Relaxed structures: Pm-3m VTc(110) on R-3c Ba3W2O9(01-12)

6 cells of VTc(110) on 1 of Ba3W2O9(01-12), with [1-12] along [01-1-1]; the film is strained by +1.1% and −2.9% in the plane and +1.0% along its normal. The learned potential PET-MAD placed the film on the substrate, for up to three pairs of terminations. DFT then relaxed up to 6 Å on each side of the interface, with the rest of the substrate held and the rest of the film rigid, and the same atoms of each slab alone.

The interface (24 Ba, 72 O, 36 Tc, 36 V and 16 W atoms), relaxed in r2SCAN+rVV10:
184
Lattice="7.4355 0 0 0 10.1004 0 0 0 48" pbc="T T F"
O 0.381 1.061 7.202
O 4.097 3.995 7.2
O 5.286 6.638 8.007
O 1.572 8.513 8.006
Ba 5.264 1.65 8.198
Ba 1.543 3.405 8.197
W 0.996 0.012 8.531
W 4.714 5.038 8.532
O 2.638 0.845 8.793
O 6.358 4.207 8.793
O 2.86 5.703 8.988
O 6.577 9.451 8.986
Ba 0.081 6.855 9.762
Ba 3.799 8.298 9.76
O 0.157 1.526 9.856
O 3.875 3.525 9.853
O 4.876 5.76 10.532
O 1.159 9.39 10.532
O 5.101 0.82 10.706
O 1.382 4.233 10.704
W 6.721 0.026 10.961
W 3.002 5.028 10.96
O 2.516 6.691 11.517
O 6.231 8.463 11.514
Ba 2.436 1.629 11.564
Ba 6.155 3.424 11.565
O 7.344 0.786 12.476
O 3.624 4.264 12.475
O 7.287 5.863 12.615
O 3.57 9.287 12.615
O 4.693 1.64 13.503
O 0.975 3.41 13.503
Ba 4.75 6.717 13.463
Ba 1.032 8.433 13.463
W 4.206 0 14.106
W 0.488 5.05 14.106
O 2.079 5.877 14.377
O 5.797 9.274 14.377
O 2.296 0.737 14.463
O 6.014 4.313 14.463
Ba 7.015 1.716 15.255
Ba 3.297 3.334 15.255
O 7.015 6.524 15.255
O 3.297 8.627 15.255
O 4.298 0.737 16.046
O 0.58 4.313 16.046
O 4.515 5.877 16.132
O 0.797 9.274 16.132
W 2.388 0 16.403
W 6.106 5.05 16.403
O 1.901 1.64 17.006
O 5.619 3.41 17.006
Ba 1.844 6.717 17.046
Ba 5.562 8.433 17.046
O 6.742 5.863 17.894
O 3.025 9.287 17.894
O 6.712 0.813 18.042
O 2.994 4.237 18.042
Ba 4.175 1.667 18.89
Ba 0.457 3.383 18.89
O 4.117 6.69 18.93
O 0.4 8.461 18.93
W 7.348 0 19.533
W 3.63 5.05 19.533
O 1.504 0.827 19.804
O 5.222 4.223 19.804
O 1.721 5.787 19.89
O 5.439 9.364 19.89
O 6.439 1.474 20.681
O 2.722 3.576 20.681
Ba 6.439 6.766 20.681
Ba 2.722 8.384 20.681
O 3.723 5.787 21.473
O 0.005 9.364 21.473
O 3.94 0.827 21.559
O 0.222 4.223 21.559
W 5.531 0 21.83
W 1.813 5.05 21.83
O 1.326 6.69 22.433
O 5.044 8.461 22.433
Ba 1.269 1.667 22.473
Ba 4.986 3.383 22.473
O 6.2 0.797 23.304
O 2.474 4.261 23.315
O 2.357 9.389 23.432
O 5.953 5.74 23.579
Ba 3.602 6.739 24.24
Ba 7.362 8.44 24.344
O 7.117 3.341 24.398
O 3.504 1.67 24.47
W 2.985 10.09 24.982
W 6.689 4.975 25.064
O 0.884 5.794 25.104
O 4.683 9.386 25.118
O 1.212 0.769 25.52
O 4.921 4.114 25.804
O 2.316 8.495 25.979
Ba 5.995 1.623 26.115
O 5.838 6.387 26.213
Ba 2.349 3.262 26.361
O 7.157 4.325 26.996
O 3.186 0.619 27.053
O 7.338 9.238 27.114
Ba 1.011 6.721 27.541
Ba 4.687 8.356 27.487
W 1.408 0.102 27.606
W 5.419 4.824 27.773
O 0.646 1.768 27.95
O 3.634 5.601 27.999
O 4.867 2.987 28.281
O 2.176 8.794 28.741
O 6.098 6.351 28.759
V 5.825 2.406 29.942
Tc 1 1.423 30.022
V 3.415 5.674 29.977
Tc 3.499 3.194 30.22
V 3.498 0.658 30.294
V 1.053 3.987 30.327
Tc 6.08 4.892 30.299
V 0.987 9.073 30.292
Tc 5.961 9.953 30.33
V 5.956 7.439 30.385
Tc 3.473 8.162 30.401
Tc 1.064 6.475 30.512
V 7.176 0.678 32.319
Tc 4.708 1.501 32.322
Tc 7.213 3.15 32.328
V 4.725 4 32.301
V 2.223 2.307 32.358
Tc 2.291 4.801 32.384
Tc 4.748 6.521 32.389
V 2.286 7.359 32.413
Tc 7.201 8.241 32.432
V 4.73 9.074 32.405
Tc 2.228 9.923 32.358
V 7.235 5.703 32.466
V 3.491 0.65 34.518
Tc 1.012 1.484 34.502
V 5.965 2.331 34.493
Tc 3.5 3.153 34.505
V 1.028 3.986 34.521
Tc 5.978 4.837 34.514
V 3.5 5.676 34.519
Tc 1.019 6.519 34.526
V 5.97 7.378 34.536
Tc 3.495 8.22 34.519
V 1.008 9.066 34.511
Tc 5.965 9.919 34.512
V 7.211 0.637 36.645
V 2.254 2.321 36.645
V 4.732 4.004 36.645
V 7.211 5.688 36.645
V 2.254 7.371 36.645
V 4.732 9.054 36.645
Tc 4.734 1.479 36.654
Tc 7.212 3.163 36.654
Tc 2.255 4.846 36.654
Tc 4.734 6.53 36.654
Tc 7.212 8.213 36.654
Tc 2.255 9.896 36.654
V 3.496 0.64 38.777
Tc 1.016 1.48 38.761
V 5.975 2.323 38.777
Tc 3.495 3.163 38.761
V 1.018 4.007 38.777
Tc 5.973 4.847 38.761
V 3.496 5.69 38.777
Tc 1.016 6.53 38.761
V 5.975 7.373 38.777
Tc 3.495 8.213 38.761
V 1.018 9.057 38.777
Tc 5.973 9.897 38.761
V 7.211 0.637 40.834
Tc 4.733 1.477 40.806
V 2.254 2.32 40.834
Tc 7.212 3.16 40.806
V 4.732 4.004 40.834
Tc 2.255 4.844 40.806
V 7.211 5.687 40.834
Tc 4.733 6.527 40.806
V 2.254 7.371 40.834
Tc 7.212 8.211 40.806
V 4.732 9.054 40.834
Tc 2.255 9.894 40.806

The slab of R-3c Ba3W2O9(01-12) alone (24 Ba, 72 O and 16 W atoms), relaxed in r2SCAN+rVV10:
112
Lattice="7.4355 0 0 0 10.1004 0 0 0 34.56" pbc="T T F"
O 0.381 1.061 6.513
O 4.097 3.995 6.51
O 5.286 6.638 7.317
O 1.572 8.513 7.317
Ba 5.264 1.65 7.509
Ba 1.543 3.405 7.507
W 0.996 0.012 7.842
W 4.714 5.038 7.843
O 2.638 0.845 8.104
O 6.358 4.207 8.103
O 2.86 5.703 8.299
O 6.577 9.451 8.297
Ba 0.081 6.855 9.072
Ba 3.799 8.298 9.071
O 0.157 1.526 9.167
O 3.875 3.525 9.164
O 4.876 5.76 9.843
O 1.159 9.39 9.843
O 5.101 0.82 10.017
O 1.382 4.233 10.015
W 6.721 0.026 10.272
W 3.002 5.028 10.271
O 2.516 6.691 10.828
O 6.231 8.463 10.825
Ba 2.436 1.629 10.875
Ba 6.155 3.424 10.876
O 7.344 0.786 11.786
O 3.624 4.264 11.786
O 7.287 5.863 11.926
O 3.57 9.287 11.926
O 4.693 1.64 12.814
O 0.975 3.41 12.814
Ba 4.75 6.717 12.774
Ba 1.032 8.433 12.774
W 4.206 0 13.417
W 0.488 5.05 13.417
O 2.079 5.877 13.688
O 5.797 9.274 13.688
O 2.296 0.737 13.774
O 6.014 4.313 13.774
Ba 7.015 1.716 14.565
Ba 3.297 3.334 14.565
O 7.015 6.524 14.565
O 3.297 8.627 14.565
O 4.298 0.737 15.357
O 0.58 4.313 15.357
O 4.515 5.877 15.443
O 0.797 9.274 15.443
W 2.388 0 15.714
W 6.106 5.05 15.714
O 1.901 1.64 16.317
O 5.619 3.41 16.317
Ba 1.844 6.717 16.357
Ba 5.562 8.433 16.357
O 6.742 5.863 17.205
O 3.025 9.287 17.205
O 6.712 0.813 17.352
O 2.994 4.237 17.352
Ba 4.175 1.667 18.201
Ba 0.457 3.383 18.201
O 4.117 6.69 18.241
O 0.4 8.461 18.241
W 7.348 0 18.844
W 3.63 5.05 18.844
O 1.504 0.827 19.115
O 5.222 4.223 19.115
O 1.721 5.787 19.2
O 5.439 9.364 19.2
O 6.439 1.474 19.992
O 2.722 3.576 19.992
Ba 6.439 6.766 19.992
Ba 2.722 8.384 19.992
O 3.723 5.787 20.784
O 0.005 9.364 20.784
O 3.94 0.827 20.87
O 0.222 4.223 20.87
W 5.531 0 21.141
W 1.813 5.05 21.141
O 1.326 6.69 21.744
O 5.044 8.461 21.744
Ba 1.269 1.667 21.784
Ba 4.986 3.383 21.784
O 6.166 0.814 22.631
O 2.449 4.236 22.63
O 6.116 5.836 22.766
O 2.397 9.312 22.765
O 3.51 1.635 23.725
O 7.232 3.411 23.722
Ba 3.582 6.679 23.662
Ba 7.3 8.466 23.66
W 6.738 5.071 24.278
W 3.019 10.073 24.279
O 0.922 5.863 24.536
O 4.641 9.284 24.536
O 1.144 0.712 24.705
O 4.864 4.33 24.703
O 5.877 6.573 25.388
O 2.162 8.57 25.386
Ba 5.941 1.782 25.454
Ba 2.223 3.26 25.459
O 3.157 0.657 26.249
O 6.876 4.386 26.247
O 3.4 5.892 26.425
O 7.119 9.247 26.424
W 5.031 5.046 26.712
W 1.313 10.097 26.713
Ba 0.744 6.716 27.052
Ba 4.462 8.427 27.051
O 0.732 1.574 27.273
O 4.453 3.465 27.267
O 5.635 6.08 28.051
O 1.918 9.059 28.05

The strained slab of Pm-3m VTc(110) alone (36 Tc and 36 V atoms), relaxed in r2SCAN+rVV10:
72
Lattice="7.4355 0 0 0 10.1004 0 0 0 24" pbc="T T F"
V 3.507 0.61 6.731
Tc 1.029 1.452 6.72
V 5.986 2.294 6.73
Tc 3.508 3.135 6.72
V 1.029 3.977 6.73
Tc 5.987 4.818 6.72
V 3.507 5.661 6.731
Tc 1.029 6.502 6.72
V 5.986 7.344 6.731
Tc 3.508 8.185 6.72
V 1.029 9.027 6.73
Tc 5.987 9.868 6.72
V 7.226 0.61 8.775
Tc 4.747 1.452 8.788
V 2.268 2.293 8.775
Tc 7.225 3.135 8.788
V 4.747 3.977 8.775
Tc 2.268 4.819 8.788
V 7.225 5.66 8.775
Tc 4.747 6.502 8.788
V 2.268 7.344 8.775
Tc 7.226 8.185 8.788
V 4.747 9.027 8.775
Tc 2.268 9.869 8.788
V 3.508 0.61 10.929
Tc 1.029 1.452 10.921
V 5.986 2.293 10.929
Tc 3.508 3.135 10.921
V 1.029 3.977 10.929
Tc 5.986 4.819 10.921
V 3.508 5.66 10.929
Tc 1.029 6.502 10.921
V 5.986 7.344 10.929
Tc 3.508 8.185 10.921
V 1.029 9.027 10.929
Tc 5.986 9.869 10.921
V 7.224 0.61 13.053
Tc 4.747 1.452 13.062
V 2.267 2.293 13.053
Tc 7.226 3.135 13.062
V 4.746 3.977 13.053
Tc 2.268 4.819 13.062
V 7.224 5.66 13.053
Tc 4.747 6.502 13.062
V 2.267 7.343 13.053
Tc 7.226 8.185 13.062
V 4.746 9.027 13.053
Tc 2.268 9.869 13.062
V 3.51 0.612 15.185
Tc 1.03 1.452 15.169
V 5.988 2.296 15.185
Tc 3.508 3.135 15.169
V 1.031 3.979 15.185
Tc 5.987 4.819 15.169
V 3.51 5.662 15.185
Tc 1.03 6.502 15.169
V 5.988 7.346 15.185
Tc 3.508 8.186 15.169
V 1.031 9.029 15.185
Tc 5.987 9.869 15.169
V 7.224 0.609 17.243
Tc 4.747 1.449 17.215
V 2.267 2.293 17.243
Tc 7.225 3.133 17.215
V 4.746 3.976 17.243
Tc 2.268 4.816 17.215
V 7.224 5.66 17.243
Tc 4.747 6.5 17.215
V 2.267 7.343 17.243
Tc 7.225 8.183 17.215
V 4.746 9.026 17.243
Tc 2.268 9.866 17.215
